Relaxed surfaces of ScSAs (Pnma)

Miller indices refer to the conventional cell with roughly a = 15.8 Å, b = 3.6 Å, c = 3.7 Å. A slab's termination, or an adsorbate's site, needn't be the most stable one. Unless it was free, the lattice is the bulk crystal's, which may come from another functional.

A (100) slab (4 As, 4 S and 4 Sc atoms), relaxed in r2SCAN:
12
Lattice="3.6736 0 0 0 3.6815 0 0 0 29.0591" pbc="T T F"
S 0.918 2.764 7.383
Sc 2.755 0.927 8.174
As 0.918 0.915 10.494
As 2.755 2.767 10.498
Sc 0.918 2.756 12.854
S 2.755 0.916 13.531
S 0.918 2.756 15.528
Sc 2.755 0.915 16.206
As 0.918 0.926 18.561
As 2.755 2.755 18.565
Sc 0.918 2.768 20.885
S 2.755 0.924 21.676

A (211) slab (20 As, 20 S and 20 Sc atoms), relaxed in r2SCAN:
60
Lattice="5.2008 0 0 -0.0112 16.9735 0 0 0 25.894" pbc="T T F"
S 3.914 2.013 7.612
S 1.309 10.539 7.646
Sc 1.312 1.436 7.865
Sc 3.909 9.927 7.901
As 0.102 15.704 7.943
As 2.529 15.716 7.947
As 0.11 7.279 7.962
As 2.507 7.281 7.966
S 1.313 3.936 8.303
S 3.909 12.411 8.38
Sc 3.912 4.488 8.604
Sc 1.306 12.996 8.656
Sc 3.916 0.608 9.95
Sc 1.31 9.08 9.99
S 1.316 1.263 10.283
As 2.68 6.484 10.345
As 5.143 6.485 10.343
S 3.91 9.729 10.327
As 2.678 14.997 10.369
As 5.138 14.998 10.371
S 3.915 3.186 10.773
S 1.309 11.662 10.817
Sc 1.314 3.856 10.946
Sc 3.91 12.312 11.017
Sc 1.306 16.805 12.438
Sc 3.913 8.283 12.489
S 3.918 0.509 12.614
S 1.312 8.968 12.652
As 0.105 5.697 12.946
As 2.523 5.699 12.948
As 0.1 14.185 12.948
As 2.517 14.184 12.946
S 1.317 2.428 13.242
S 3.911 10.887 13.28
Sc 3.917 3.113 13.405
Sc 1.311 11.565 13.456
Sc 1.315 7.54 14.948
Sc 3.909 16.058 14.877
S 3.914 8.21 15.121
S 1.308 16.707 15.076
As 5.149 4.912 15.549
As 2.68 13.372 15.523
As 5.14 13.373 15.525
S 3.919 1.667 15.567
As 2.686 4.911 15.551
S 1.313 10.133 15.611
Sc 1.319 2.316 15.904
Sc 3.913 10.788 15.944
Sc 1.311 15.373 17.238
Sc 3.917 6.908 17.29
S 3.909 15.958 17.514
S 1.316 7.46 17.591
As 0.122 4.115 17.928
As 2.519 4.117 17.932
As 0.089 12.653 17.947
Sc 3.92 1.469 17.993
Sc 1.317 9.96 18.029
As 2.515 12.665 17.951
S 1.32 0.857 18.247
S 3.915 9.383 18.282
